Relaxed structures from a DFT study of the etch step (*N)Si(OH)3 + H2O(g) → *NH + Si(OH)4(g) (H2O breaking the last Si-N back bond; once the site has reacted with 2 H2O) on amorphous Si3N4 with 4.3 NH2 and 4.3 NH per nm²

They can include metastable forms, forms that only their symmetry keeps from distorting, and reference structures, such as a clean host or a free molecule. Many lattices were held, and may come from another functional. Learned potentials proposed many of the starting structures, and made any amorphous part.

A slab (27 H, 45 N, 1 O and 31 Si atoms), relaxed in r2SCAN+rVV10 with the first 39 atoms held:
104
Lattice="10.7284 0 0 0.5929 10.8538 0 0 0 22.5" pbc="T T F"
H 2.188 4.547 6
H 5.754 2.33 6.18
H 10.494 4.261 6.169
H 3.997 7.335 6.398
H 6.981 8.052 6.418
H 3.483 2.948 6.589
H 6.258 10.457 6.727
H 5.228 4.859 6.786
Si 1.007 4.577 6.898
H 1.956 8.568 7.009
H 10.335 1.802 7.179
N 3.734 6.919 7.282
Si 5.192 1.868 7.478
N 3.711 2.662 7.536
N 8.811 6.255 7.483
H 2.967 10.382 7.474
N 5.474 0.144 7.553
H 8.732 0.884 7.606
H 11.187 8.916 7.608
N 0.959 6.191 7.706
Si 7.428 7.49 7.714
N 8.138 0.096 7.828
Si 4.791 5.75 7.882
Si 2.231 7.385 7.867
N 10.335 8.554 8.019
N 1.193 3.546 8.275
Si 10.277 6.88 8.401
N 3.258 10.443 8.433
Si 10.619 2.415 8.501
N 6.178 6.616 8.522
Si 6.697 0.455 8.707
N 6.376 2.136 8.839
Si 2.889 3.427 8.774
Si 9.291 9.658 8.783
Si 8.696 4.95 8.914
N 7.897 8.588 8.904
N 9.094 3.269 8.985
N 3.942 4.813 9.137
N 2.371 7.853 9.543
Si 2.261 0.793 9.616
N 0.54 1.14 9.565
Si 3.484 9.261 9.631
Si 7.495 3.03 9.836
N 9.801 5.958 9.784
N 7.273 4.741 9.891
N 3.083 2.257 9.989
N 4.981 8.628 9.996
Si 6.639 8.92 10.039
Si 6.426 6.201 10.216
N 7.104 10.532 10.345
N 9.647 10.52 10.315
Si 3.925 5.095 10.825
N 3.425 10.56 10.809
Si 10.525 0.27 10.9
Si 1.965 7.071 11.107
N 7.035 7.593 11.1
N 5.014 6.285 11.249
N 2.305 5.347 11.296
Si 10.038 5.75 11.447
N 7.789 2.459 11.457
Si 8.428 10.334 11.511
Si 3.664 2.444 11.608
N 4.646 3.786 11.584
Si 4.703 7.947 11.612
N 0.962 9.694 11.627
N 11.105 7.062 11.734
N 10.525 4.114 11.82
N 3.038 8 12.137
N 4.742 1.265 12.239
N 10.481 1.362 12.272
Si 9.432 2.776 12.272
Si 4.374 10.703 12.265
Si 1.455 4.25 12.374
Si 10.643 8.57 12.425
N 8.963 8.862 12.375
Si 6.451 1.77 12.539
H 5.105 4.006 12.464
N 8.724 6.023 12.506
Si 7.921 7.51 12.541
N 2.231 2.693 12.558
N 5.262 9.278 12.589
Si 2.14 9.358 12.85
N 7.39 0.388 12.899
Si 1.277 1.402 13.216
H 8.593 5.331 13.236
N 2.939 10.831 13.322
H 5.779 9.123 13.449
H 7.855 10.665 13.72
N 6.193 2.868 13.825
N 9.004 3.205 13.906
O 1.459 4.925 13.886
N 0.872 8.761 13.881
N 7.034 7.639 14.032
H 6.928 3.459 14.186
H 6.362 6.903 14.225
H 8.588 2.439 14.429
H 5.39 2.766 14.425
H 9.835 3.493 14.415
H 1.02 7.975 14.504
H 1.369 4.235 14.558
N 0.829 1.884 14.826
H 7.628 7.75 14.846
H 10.734 1.405 15.176
H 1.58 1.698 15.485

A slab (27 H, 45 N, 1 O and 31 Si atoms), relaxed in r2SCAN+rVV10 with the first 39 atoms held:
104
Lattice="10.7284 0 0 0.5929 10.8538 0 0 0 22.5" pbc="T T F"
H 2.188 4.547 6
H 5.754 2.33 6.18
H 10.494 4.261 6.169
H 3.997 7.335 6.398
H 6.981 8.052 6.418
H 3.483 2.948 6.589
H 6.258 10.457 6.727
H 5.228 4.859 6.786
Si 1.007 4.577 6.898
H 1.956 8.568 7.009
H 10.335 1.802 7.179
N 3.734 6.919 7.282
Si 5.192 1.868 7.478
N 3.711 2.662 7.536
N 8.811 6.255 7.483
H 2.967 10.382 7.474
N 5.474 0.144 7.553
H 8.732 0.884 7.606
H 11.187 8.916 7.608
N 0.959 6.191 7.706
Si 7.428 7.49 7.714
N 8.138 0.096 7.828
Si 4.791 5.75 7.882
Si 2.231 7.385 7.867
N 10.335 8.554 8.019
N 1.193 3.546 8.275
Si 10.277 6.88 8.401
N 3.258 10.443 8.433
Si 10.619 2.415 8.501
N 6.178 6.616 8.522
Si 6.697 0.455 8.707
N 6.376 2.136 8.839
Si 2.889 3.427 8.774
Si 9.291 9.658 8.783
Si 8.696 4.95 8.914
N 7.897 8.588 8.904
N 9.094 3.269 8.985
N 3.942 4.813 9.137
N 2.371 7.853 9.543
Si 2.259 0.794 9.618
N 0.537 1.135 9.56
Si 3.487 9.261 9.628
Si 7.496 3.029 9.839
N 9.802 5.964 9.788
N 7.274 4.741 9.892
N 3.07 2.262 10.002
N 4.979 8.624 9.998
Si 6.638 8.916 10.039
Si 6.425 6.2 10.216
N 7.099 10.53 10.343
N 9.643 10.519 10.316
Si 3.922 5.097 10.822
N 3.425 10.556 10.807
Si 10.524 0.265 10.898
Si 1.963 7.068 11.099
N 7.039 7.588 11.097
N 5.013 6.285 11.249
N 2.296 5.344 11.266
Si 10.032 5.741 11.449
N 7.787 2.455 11.457
Si 8.422 10.337 11.51
Si 3.651 2.453 11.625
N 4.637 3.792 11.592
Si 4.697 7.946 11.614
N 0.962 9.674 11.604
N 10.524 4.109 11.821
N 11.111 7.045 11.772
N 3.031 7.99 12.146
N 4.736 1.27 12.241
N 10.486 1.351 12.269
Si 9.432 2.767 12.282
Si 4.375 10.706 12.262
Si 1.451 4.257 12.375
Si 10.634 8.575 12.423
N 8.957 8.86 12.375
Si 6.447 1.774 12.541
H 5.1 4.014 12.47
N 8.722 6.017 12.513
Si 7.918 7.504 12.543
N 2.226 2.715 12.594
N 5.26 9.278 12.585
Si 2.141 9.371 12.835
N 7.38 0.387 12.898
Si 1.271 1.411 13.239
H 8.59 5.318 13.238
N 2.938 10.834 13.309
H 5.761 9.116 13.454
H 7.855 10.671 13.725
N 6.193 2.876 13.824
H 1.305 5.901 13.83
N 9.008 3.206 13.911
O 1.476 4.952 13.876
N 0.857 8.817 13.875
N 7.031 7.634 14.032
H 6.938 3.451 14.19
H 6.396 6.873 14.251
H 8.589 2.432 14.419
H 5.396 2.768 14.431
H 9.873 3.415 14.41
H 0.954 8.168 14.644
N 0.779 1.863 14.822
H 7.618 7.8 14.842
H 0.2 1.184 15.302
H 1.536 2.145 15.433

A slab (29 H, 45 N, 2 O and 31 Si atoms), relaxed in r2SCAN+rVV10 with the first 39 atoms held:
107
Lattice="10.7284 0 0 0.5929 10.8538 0 0 0 22.5" pbc="T T F"
H 2.188 4.547 6
H 5.754 2.33 6.18
H 10.494 4.261 6.169
H 3.997 7.335 6.398
H 6.981 8.052 6.418
H 3.483 2.948 6.589
H 6.258 10.457 6.727
H 5.228 4.859 6.786
Si 1.007 4.577 6.898
H 1.956 8.568 7.009
H 10.335 1.802 7.179
N 3.734 6.919 7.282
Si 5.192 1.868 7.478
N 3.711 2.662 7.536
N 8.811 6.255 7.483
H 2.967 10.382 7.474
N 5.474 0.144 7.553
H 8.732 0.884 7.606
H 11.187 8.916 7.608
N 0.959 6.191 7.706
Si 7.428 7.49 7.714
N 8.138 0.096 7.828
Si 4.791 5.75 7.882
Si 2.231 7.385 7.867
N 10.335 8.554 8.019
N 1.193 3.546 8.275
Si 10.277 6.88 8.401
N 3.258 10.443 8.433
Si 10.619 2.415 8.501
N 6.178 6.616 8.522
Si 6.697 0.455 8.707
N 6.376 2.136 8.839
Si 2.889 3.427 8.774
Si 9.291 9.658 8.783
Si 8.696 4.95 8.914
N 7.897 8.588 8.904
N 9.094 3.269 8.985
N 3.942 4.813 9.137
N 2.371 7.853 9.543
Si 2.258 0.789 9.622
N 0.538 1.14 9.558
Si 3.498 9.257 9.627
Si 7.487 3.027 9.846
N 9.809 5.981 9.777
N 7.286 4.745 9.907
N 3.035 2.275 10.025
N 4.992 8.623 10.003
Si 6.651 8.919 10.048
Si 6.452 6.214 10.217
N 7.111 10.531 10.345
N 9.651 10.525 10.317
Si 3.981 5.106 10.817
N 3.432 10.551 10.802
Si 10.53 0.274 10.905
H 0.28 3.684 10.985
Si 2.002 7.078 11.139
N 7.075 7.594 11.101
N 5.056 6.295 11.257
N 2.414 5.382 11.434
Si 10.043 5.729 11.426
N 7.737 2.407 11.45
N 4.722 3.769 11.521
Si 8.433 10.335 11.515
Si 3.687 2.462 11.621
N 10.297 4.038 11.617
Si 4.717 7.957 11.626
N 0.967 9.683 11.606
N 0.407 7.031 11.772
N 4.75 1.255 12.21
N 3.052 8.029 12.166
N 10.519 1.394 12.255
Si 9.353 2.732 12.265
Si 4.376 10.713 12.263
H 5.145 4.027 12.408
Si 10.656 8.569 12.423
N 8.982 8.86 12.377
Si 6.434 1.744 12.554
N 8.806 6.044 12.566
Si 7.951 7.504 12.553
N 5.272 9.291 12.596
N 2.356 2.804 12.726
Si 2.143 9.415 12.844
N 7.389 0.37 12.907
Si 2.275 4.524 12.992
Si 1.294 1.508 13.249
H 8.554 5.275 13.186
N 2.341 0.039 13.291
H 5.809 9.148 13.445
H 0.561 5.803 13.539
H 7.914 10.674 13.752
N 6.194 2.782 13.89
N 8.991 3.275 13.866
O 3.621 4.859 13.918
O 1.061 5.076 13.938
N 0.877 8.814 13.875
N 7.026 7.615 14.022
H 6.84 3.523 14.119
H 5.264 2.944 14.249
H 6.365 6.861 14.181
H 9.871 3.502 14.331
H 3.55 5.737 14.308
H 8.517 2.596 14.454
H 1.004 8.124 14.604
N 0.755 1.898 14.83
H 7.601 7.703 14.852
H 10.782 1.27 15.205
H 1.492 2.014 15.515

A slab (29 H, 45 N, 2 O and 31 Si atoms), relaxed in r2SCAN+rVV10 with the first 39 atoms held:
107
Lattice="10.7284 0 0 0.5929 10.8538 0 0 0 22.5" pbc="T T F"
H 2.188 4.547 6
H 5.754 2.33 6.18
H 10.494 4.261 6.169
H 3.997 7.335 6.398
H 6.981 8.052 6.418
H 3.483 2.948 6.589
H 6.258 10.457 6.727
H 5.228 4.859 6.786
Si 1.007 4.577 6.898
H 1.956 8.568 7.009
H 10.335 1.802 7.179
N 3.734 6.919 7.282
Si 5.192 1.868 7.478
N 3.711 2.662 7.536
N 8.811 6.255 7.483
H 2.967 10.382 7.474
N 5.474 0.144 7.553
H 8.732 0.884 7.606
H 11.187 8.916 7.608
N 0.959 6.191 7.706
Si 7.428 7.49 7.714
N 8.138 0.096 7.828
Si 4.791 5.75 7.882
Si 2.231 7.385 7.867
N 10.335 8.554 8.019
N 1.193 3.546 8.275
Si 10.277 6.88 8.401
N 3.258 10.443 8.433
Si 10.619 2.415 8.501
N 6.178 6.616 8.522
Si 6.697 0.455 8.707
N 6.376 2.136 8.839
Si 2.889 3.427 8.774
Si 9.291 9.658 8.783
Si 8.696 4.95 8.914
N 7.897 8.588 8.904
N 9.094 3.269 8.985
N 3.942 4.813 9.137
N 2.371 7.853 9.543
Si 2.257 0.788 9.62
N 0.54 1.143 9.562
Si 3.493 9.256 9.628
Si 7.486 3.029 9.842
N 9.81 5.974 9.78
N 7.281 4.743 9.9
N 3.044 2.268 10.014
N 4.991 8.628 10.002
Si 6.649 8.923 10.044
Si 6.453 6.213 10.219
N 7.115 10.531 10.345
N 9.655 10.528 10.316
Si 3.98 5.106 10.814
N 3.424 10.551 10.807
Si 10.533 0.275 10.907
H 0.269 3.674 10.986
Si 1.996 7.082 11.137
N 7.06 7.603 11.106
N 5.053 6.295 11.258
N 7.732 2.403 11.445
N 2.407 5.382 11.434
Si 10.056 5.731 11.444
N 4.74 3.766 11.499
Si 8.439 10.33 11.513
Si 3.713 2.454 11.595
N 10.285 4.031 11.616
Si 4.723 7.96 11.624
N 0.967 9.694 11.62
N 0.404 7.048 11.738
N 4.759 1.243 12.192
N 3.055 8.03 12.164
N 10.524 1.403 12.258
Si 9.342 2.732 12.254
Si 4.371 10.712 12.265
H 5.156 4.023 12.39
Si 10.66 8.559 12.421
N 8.985 8.859 12.374
Si 6.435 1.734 12.546
N 8.778 6.036 12.538
Si 7.952 7.505 12.548
N 5.262 9.292 12.606
N 2.394 2.792 12.702
N 7.398 0.369 12.907
Si 2.138 9.41 12.854
Si 2.282 4.51 12.97
Si 1.31 1.519 13.219
H 8.593 5.307 13.222
N 2.334 0.045 13.302
H 5.825 9.154 13.439
H 7.918 10.668 13.749
N 6.17 2.764 13.89
N 8.934 3.233 13.86
O 1.019 4.924 13.926
O 3.625 4.907 13.879
N 0.881 8.788 13.88
N 7.04 7.632 14.026
H 6.781 3.539 14.102
H 3.637 5.849 14.085
H 5.228 2.912 14.222
H 6.386 6.876 14.205
H 8.413 2.557 14.409
H 9.771 3.466 14.381
H 0.849 4.176 14.526
H 1.019 8.034 14.541
N 0.814 2.014 14.814
H 7.627 7.734 14.847
H 10.752 1.489 15.173
H 1.572 1.917 15.484

A slab (29 H, 45 N, 2 O and 31 Si atoms), relaxed in r2SCAN+rVV10 with the first 39 atoms held:
107
Lattice="10.7284 0 0 0.5929 10.8538 0 0 0 22.5" pbc="T T F"
H 2.188 4.547 6
H 5.754 2.33 6.18
H 10.494 4.261 6.169
H 3.997 7.335 6.398
H 6.981 8.052 6.418
H 3.483 2.948 6.589
H 6.258 10.457 6.727
H 5.228 4.859 6.786
Si 1.007 4.577 6.898
H 1.956 8.568 7.009
H 10.335 1.802 7.179
N 3.734 6.919 7.282
Si 5.192 1.868 7.478
N 3.711 2.662 7.536
N 8.811 6.255 7.483
H 2.967 10.382 7.474
N 5.474 0.144 7.553
H 8.732 0.884 7.606
H 11.187 8.916 7.608
N 0.959 6.191 7.706
Si 7.428 7.49 7.714
N 8.138 0.096 7.828
Si 4.791 5.75 7.882
Si 2.231 7.385 7.867
N 10.335 8.554 8.019
N 1.193 3.546 8.275
Si 10.277 6.88 8.401
N 3.258 10.443 8.433
Si 10.619 2.415 8.501
N 6.178 6.616 8.522
Si 6.697 0.455 8.707
N 6.376 2.136 8.839
Si 2.889 3.427 8.774
Si 9.291 9.658 8.783
Si 8.696 4.95 8.914
N 7.897 8.588 8.904
N 9.094 3.269 8.985
N 3.942 4.813 9.137
N 2.371 7.853 9.543
Si 2.257 0.788 9.621
N 0.539 1.14 9.555
Si 3.495 9.256 9.626
Si 7.485 3.031 9.844
N 9.812 5.966 9.774
N 7.284 4.745 9.903
N 3.036 2.273 10.023
N 4.992 8.623 10.002
Si 6.65 8.92 10.048
Si 6.45 6.214 10.218
N 7.111 10.531 10.345
N 9.65 10.53 10.317
Si 3.972 5.108 10.816
N 3.431 10.551 10.802
Si 10.531 0.278 10.903
H 0.302 3.691 11.058
Si 1.993 7.079 11.134
N 7.072 7.596 11.103
N 5.052 6.295 11.258
N 2.399 5.379 11.428
Si 10.048 5.748 11.431
N 7.731 2.422 11.455
N 4.721 3.771 11.518
Si 8.433 10.333 11.516
Si 3.689 2.462 11.616
Si 4.714 7.958 11.624
N 0.968 9.697 11.613
N 10.303 4.051 11.672
N 0.394 7.061 11.719
N 4.748 1.253 12.205
N 10.526 1.402 12.249
N 3.05 8.026 12.162
Si 9.34 2.722 12.277
Si 4.373 10.711 12.262
H 5.127 4.034 12.411
Si 10.658 8.568 12.416
N 8.981 8.866 12.381
Si 6.427 1.745 12.547
N 8.795 6.047 12.558
Si 7.949 7.512 12.555
N 5.268 9.29 12.596
N 2.367 2.803 12.726
Si 2.139 9.408 12.847
N 7.382 0.374 12.903
Si 2.257 4.525 12.991
Si 1.304 1.506 13.243
H 8.561 5.292 13.198
N 2.339 0.036 13.293
H 5.809 9.148 13.443
H 10.886 4.817 13.684
H 7.924 10.687 13.755
N 6.173 2.786 13.887
N 8.988 3.204 13.901
O 3.582 4.932 13.908
N 0.879 8.791 13.874
O 1.055 5.013 13.975
N 7.03 7.627 14.027
H 6.75 3.59 14.082
H 3.574 5.869 14.134
H 6.369 6.876 14.198
H 5.238 2.895 14.253
H 8.318 2.617 14.389
H 9.856 3.124 14.443
H 1.015 8.039 14.538
N 0.752 1.902 14.826
H 7.609 7.726 14.853
H 0.197 1.173 15.26
H 1.484 2.181 15.469

A slab (31 H, 45 N, 3 O and 31 Si atoms), relaxed in r2SCAN+rVV10 with the first 39 atoms held:
110
Lattice="10.7284 0 0 0.5929 10.8538 0 0 0 22.5" pbc="T T F"
H 2.188 4.547 6
H 5.754 2.33 6.18
H 10.494 4.261 6.169
H 3.997 7.335 6.398
H 6.981 8.052 6.418
H 3.483 2.948 6.589
H 6.258 10.457 6.727
H 5.228 4.859 6.786
Si 1.007 4.577 6.898
H 1.956 8.568 7.009
H 10.335 1.802 7.179
N 3.734 6.919 7.282
Si 5.192 1.868 7.478
N 3.711 2.662 7.536
N 8.811 6.255 7.483
H 2.967 10.382 7.474
N 5.474 0.144 7.553
H 8.732 0.884 7.606
H 11.187 8.916 7.608
N 0.959 6.191 7.706
Si 7.428 7.49 7.714
N 8.138 0.096 7.828
Si 4.791 5.75 7.882
Si 2.231 7.385 7.867
N 10.335 8.554 8.019
N 1.193 3.546 8.275
Si 10.277 6.88 8.401
N 3.258 10.443 8.433
Si 10.619 2.415 8.501
N 6.178 6.616 8.522
Si 6.697 0.455 8.707
N 6.376 2.136 8.839
Si 2.889 3.427 8.774
Si 9.291 9.658 8.783
Si 8.696 4.95 8.914
N 7.897 8.588 8.904
N 9.094 3.269 8.985
N 3.942 4.813 9.137
N 2.371 7.853 9.543
N 0.522 1.114 9.545
Si 2.246 0.793 9.628
Si 3.487 9.261 9.623
Si 7.489 3.025 9.847
N 9.812 5.959 9.782
N 7.28 4.738 9.901
N 4.977 8.619 9.997
Si 6.64 8.912 10.043
N 2.977 2.298 10.077
Si 6.434 6.198 10.216
N 7.101 10.526 10.342
N 9.643 10.499 10.326
Si 3.926 5.098 10.81
N 3.406 10.546 10.809
Si 10.527 0.244 10.9
N 2.293 5.439 11.11
Si 1.935 7.125 11.072
N 7.051 7.584 11.094
H 0.355 3.694 11.182
N 5.031 6.271 11.25
Si 10.025 5.747 11.448
N 7.73 2.418 11.464
Si 8.415 10.322 11.52
N 4.589 3.792 11.623
Si 4.7 7.929 11.608
N 0.953 9.662 11.646
Si 3.601 2.458 11.709
N 10.329 4.06 11.762
N 11.099 7.049 11.762
H 1.896 5.02 11.941
N 4.721 1.239 12.207
N 10.518 1.373 12.236
N 3.032 7.963 12.16
Si 9.343 2.698 12.295
Si 4.368 10.678 12.261
N 8.947 8.854 12.402
H 5 4.075 12.507
N 8.751 6.034 12.548
Si 10.621 8.553 12.456
Si 6.399 1.739 12.553
Si 7.906 7.499 12.56
N 5.27 9.257 12.574
N 7.371 0.372 12.904
N 2.34 2.637 12.925
Si 2.134 9.313 12.869
H 8.506 5.286 13.187
Si 1.257 1.302 13.301
N 2.946 10.759 13.33
H 0.461 4.421 13.422
H 5.745 9.093 13.458
H 3.233 5.837 13.635
H 7.878 10.668 13.743
N 6.144 2.78 13.881
N 8.965 3.155 13.918
N 0.858 8.748 13.907
O 3.54 5.003 14.013
N 6.981 7.589 14.026
H 6.786 3.498 14.173
Si 2.424 3.82 14.218
H 6.302 6.851 14.186
O 0.93 4.5 14.285
H 5.293 2.744 14.424
H 8.436 2.509 14.49
H 9.72 3.577 14.45
H 0.969 8 14.579
H 7.548 7.679 14.861
N 0.744 1.366 14.954
H 10.549 1.74 15.13
H 0.805 0.443 15.373
O 2.871 3.152 15.628
H 2.282 2.395 15.806

A slab (31 H, 45 N, 3 O and 31 Si atoms), relaxed in r2SCAN+rVV10 with the first 39 atoms held:
110
Lattice="10.7284 0 0 0.5929 10.8538 0 0 0 22.5" pbc="T T F"
H 2.188 4.547 6
H 5.754 2.33 6.18
H 10.494 4.261 6.169
H 3.997 7.335 6.398
H 6.981 8.052 6.418
H 3.483 2.948 6.589
H 6.258 10.457 6.727
H 5.228 4.859 6.786
Si 1.007 4.577 6.898
H 1.956 8.568 7.009
H 10.335 1.802 7.179
N 3.734 6.919 7.282
Si 5.192 1.868 7.478
N 3.711 2.662 7.536
N 8.811 6.255 7.483
H 2.967 10.382 7.474
N 5.474 0.144 7.553
H 8.732 0.884 7.606
H 11.187 8.916 7.608
N 0.959 6.191 7.706
Si 7.428 7.49 7.714
N 8.138 0.096 7.828
Si 4.791 5.75 7.882
Si 2.231 7.385 7.867
N 10.335 8.554 8.019
N 1.193 3.546 8.275
Si 10.277 6.88 8.401
N 3.258 10.443 8.433
Si 10.619 2.415 8.501
N 6.178 6.616 8.522
Si 6.697 0.455 8.707
N 6.376 2.136 8.839
Si 2.889 3.427 8.774
Si 9.291 9.658 8.783
Si 8.696 4.95 8.914
N 7.897 8.588 8.904
N 9.094 3.269 8.985
N 3.942 4.813 9.137
N 2.371 7.853 9.543
N 0.521 1.114 9.547
Si 2.247 0.793 9.631
Si 3.488 9.26 9.623
Si 7.496 3.022 9.843
N 9.806 5.971 9.783
N 7.278 4.734 9.901
N 4.977 8.619 9.998
Si 6.64 8.909 10.042
N 2.97 2.304 10.09
Si 6.432 6.194 10.214
N 7.1 10.524 10.343
N 9.643 10.496 10.325
Si 3.917 5.1 10.814
N 3.413 10.547 10.809
Si 10.527 0.237 10.896
H 0.327 3.688 11.059
N 2.286 5.438 11.107
Si 1.933 7.121 11.071
N 7.048 7.579 11.093
N 5.027 6.27 11.244
N 7.745 2.401 11.449
Si 10.037 5.728 11.447
Si 8.416 10.319 11.518
Si 4.7 7.926 11.609
N 0.955 9.656 11.637
Si 3.599 2.457 11.724
N 4.56 3.803 11.651
N 10.325 4.041 11.672
N 11.103 7.041 11.769
H 1.835 4.953 11.874
N 4.727 1.245 12.221
N 10.513 1.36 12.241
N 3.031 7.962 12.158
Si 9.367 2.719 12.265
Si 4.374 10.681 12.262
Si 10.621 8.547 12.449
N 8.948 8.847 12.395
Si 6.421 1.741 12.546
H 5.054 4.058 12.501
N 8.764 6.026 12.548
Si 7.914 7.486 12.55
N 5.269 9.255 12.577
N 7.379 0.366 12.908
Si 2.135 9.315 12.864
N 2.331 2.635 12.96
H 8.511 5.272 13.179
Si 1.239 1.297 13.29
N 2.945 10.765 13.324
H 5.754 9.094 13.455
H 2.915 5.857 13.553
H 7.846 10.644 13.73
N 6.194 2.834 13.829
N 9.019 3.243 13.876
N 0.854 8.76 13.902
O 3.327 5.124 14.028
N 6.98 7.578 14.016
H 6.911 3.477 14.125
H 6.272 6.859 14.14
Si 2.564 3.71 14.306
H 9.83 3.688 14.296
H 5.382 2.779 14.431
H 8.618 2.575 14.522
H 0.962 8.027 14.592
N 0.602 1.393 14.915
H 7.551 7.6 14.854
H 10.404 0.985 14.97
O 1.149 4.038 15.052
O 3.568 2.9 15.342
H 0.745 3.154 15.256
H 1.2 0.895 15.567
H 3.688 3.337 16.191

A slab (31 H, 45 N, 3 O and 31 Si atoms), relaxed in r2SCAN+rVV10 with the first 39 atoms held:
110
Lattice="10.7284 0 0 0.5929 10.8538 0 0 0 22.5" pbc="T T F"
H 2.188 4.547 6
H 5.754 2.33 6.18
H 10.494 4.261 6.169
H 3.997 7.335 6.398
H 6.981 8.052 6.418
H 3.483 2.948 6.589
H 6.258 10.457 6.727
H 5.228 4.859 6.786
Si 1.007 4.577 6.898
H 1.956 8.568 7.009
H 10.335 1.802 7.179
N 3.734 6.919 7.282
Si 5.192 1.868 7.478
N 3.711 2.662 7.536
N 8.811 6.255 7.483
H 2.967 10.382 7.474
N 5.474 0.144 7.553
H 8.732 0.884 7.606
H 11.187 8.916 7.608
N 0.959 6.191 7.706
Si 7.428 7.49 7.714
N 8.138 0.096 7.828
Si 4.791 5.75 7.882
Si 2.231 7.385 7.867
N 10.335 8.554 8.019
N 1.193 3.546 8.275
Si 10.277 6.88 8.401
N 3.258 10.443 8.433
Si 10.619 2.415 8.501
N 6.178 6.616 8.522
Si 6.697 0.455 8.707
N 6.376 2.136 8.839
Si 2.889 3.427 8.774
Si 9.291 9.658 8.783
Si 8.696 4.95 8.914
N 7.897 8.588 8.904
N 9.094 3.269 8.985
N 3.942 4.813 9.137
N 2.371 7.853 9.543
N 0.522 1.116 9.546
Si 2.245 0.792 9.629
Si 3.488 9.26 9.622
Si 7.49 3.025 9.846
N 9.812 5.958 9.783
N 7.278 4.737 9.898
N 4.978 8.618 9.997
Si 6.641 8.911 10.043
N 2.975 2.3 10.081
Si 6.435 6.198 10.216
N 7.102 10.525 10.341
N 9.644 10.501 10.325
Si 3.926 5.101 10.809
N 3.411 10.545 10.806
Si 10.529 0.244 10.901
N 2.296 5.443 11.118
Si 1.936 7.129 11.076
N 7.055 7.581 11.093
H 0.364 3.689 11.187
N 5.031 6.273 11.251
Si 10.029 5.74 11.449
N 7.729 2.417 11.461
Si 8.416 10.319 11.518
N 4.595 3.794 11.618
Si 4.698 7.932 11.61
N 0.957 9.658 11.634
Si 3.613 2.458 11.706
N 10.336 4.054 11.764
N 11.099 7.048 11.76
H 1.882 5.027 11.942
N 4.726 1.237 12.201
N 10.52 1.367 12.243
N 3.032 7.968 12.165
Si 9.342 2.699 12.299
Si 4.366 10.679 12.259
Si 10.622 8.553 12.449
N 8.948 8.852 12.397
Si 6.404 1.734 12.545
H 5.02 4.078 12.494
N 8.748 6.024 12.544
Si 7.912 7.493 12.556
N 5.272 9.259 12.573
N 7.37 0.367 12.902
N 2.364 2.645 12.943
Si 2.131 9.327 12.871
H 8.562 5.294 13.226
Si 1.251 1.325 13.311
N 2.945 10.776 13.322
H 0.44 4.462 13.513
H 5.748 9.096 13.456
H 3.313 5.853 13.599
H 7.867 10.659 13.737
N 6.147 2.769 13.881
N 8.95 3.153 13.92
N 0.849 8.766 13.901
O 3.604 5.032 14.023
N 6.988 7.59 14.026
H 6.76 3.52 14.154
Si 2.456 3.859 14.176
H 6.317 6.844 14.185
O 1.029 4.645 14.275
H 8.355 2.494 14.41
H 5.274 2.746 14.389
H 9.796 3.245 14.482
H 0.952 8.037 14.595
N 0.59 1.549 14.874
H 7.561 7.678 14.857
H 10.501 0.978 15.05
H 1.243 1.474 15.644
O 2.92 3.101 15.559
H 3.167 3.694 16.274

A slab (31 H, 45 N, 3 O and 31 Si atoms), relaxed in r2SCAN+rVV10 with the first 39 atoms held:
110
Lattice="10.7284 0 0 0.5929 10.8538 0 0 0 25" pbc="T T F"
H 2.188 4.547 6
H 5.754 2.33 6.18
H 10.494 4.261 6.169
H 3.997 7.335 6.398
H 6.981 8.052 6.418
H 3.483 2.948 6.589
H 6.258 10.457 6.727
H 5.228 4.859 6.786
Si 1.007 4.577 6.898
H 1.956 8.568 7.009
H 10.335 1.802 7.179
N 3.734 6.919 7.282
Si 5.192 1.868 7.478
N 3.711 2.662 7.536
N 8.811 6.255 7.483
H 2.967 10.382 7.474
N 5.474 0.144 7.553
H 8.732 0.884 7.606
H 11.187 8.916 7.608
N 0.959 6.191 7.706
Si 7.428 7.49 7.714
N 8.138 0.096 7.828
Si 4.791 5.75 7.882
Si 2.231 7.385 7.867
N 10.335 8.554 8.019
N 1.193 3.546 8.275
Si 10.277 6.88 8.401
N 3.258 10.443 8.433
Si 10.619 2.415 8.501
N 6.178 6.616 8.522
Si 6.697 0.455 8.707
N 6.376 2.136 8.839
Si 2.889 3.427 8.774
Si 9.291 9.658 8.783
Si 8.696 4.95 8.914
N 7.897 8.588 8.904
N 9.094 3.269 8.985
N 3.942 4.813 9.137
N 2.371 7.853 9.543
N 0.521 1.114 9.545
Si 2.245 0.793 9.628
Si 3.487 9.261 9.623
Si 7.489 3.025 9.847
N 9.812 5.959 9.782
N 7.28 4.738 9.9
N 4.977 8.619 9.997
Si 6.64 8.912 10.042
N 2.977 2.298 10.077
Si 6.434 6.199 10.217
N 7.101 10.525 10.341
N 9.643 10.499 10.326
Si 3.926 5.098 10.81
N 3.406 10.546 10.808
Si 10.527 0.244 10.901
N 2.292 5.438 11.108
Si 1.935 7.123 11.072
N 7.052 7.584 11.094
H 0.354 3.694 11.18
N 5.031 6.271 11.25
Si 10.025 5.747 11.447
N 7.729 2.419 11.464
Si 8.415 10.322 11.52
N 4.589 3.792 11.622
Si 4.7 7.929 11.608
N 0.954 9.661 11.643
Si 3.6 2.46 11.709
N 10.328 4.059 11.761
N 11.099 7.049 11.761
H 1.895 5.018 11.939
N 4.72 1.24 12.206
N 10.517 1.373 12.237
N 3.032 7.962 12.16
Si 9.342 2.698 12.295
Si 4.367 10.679 12.26
N 8.947 8.854 12.401
H 5 4.074 12.506
N 8.749 6.034 12.547
Si 10.621 8.553 12.455
Si 6.398 1.739 12.552
Si 7.906 7.5 12.56
N 5.269 9.258 12.573
N 7.369 0.372 12.903
N 2.339 2.639 12.926
Si 2.134 9.313 12.868
H 8.509 5.286 13.189
Si 1.256 1.303 13.302
N 2.945 10.761 13.328
H 0.459 4.424 13.421
H 5.745 9.094 13.456
H 3.232 5.839 13.636
H 7.88 10.671 13.744
N 6.143 2.781 13.879
N 8.965 3.155 13.918
N 0.858 8.75 13.905
O 3.539 5.003 14.012
N 6.981 7.593 14.026
H 6.782 3.503 14.167
Si 2.421 3.823 14.218
H 6.304 6.854 14.19
O 0.928 4.504 14.284
H 5.295 2.742 14.426
H 8.43 2.514 14.489
H 9.723 3.571 14.451
H 0.966 8.005 14.582
H 7.546 7.694 14.862
N 0.739 1.367 14.954
H 10.54 1.733 15.127
H 0.81 0.447 15.375
O 2.865 3.155 15.63
H 2.273 2.4 15.807
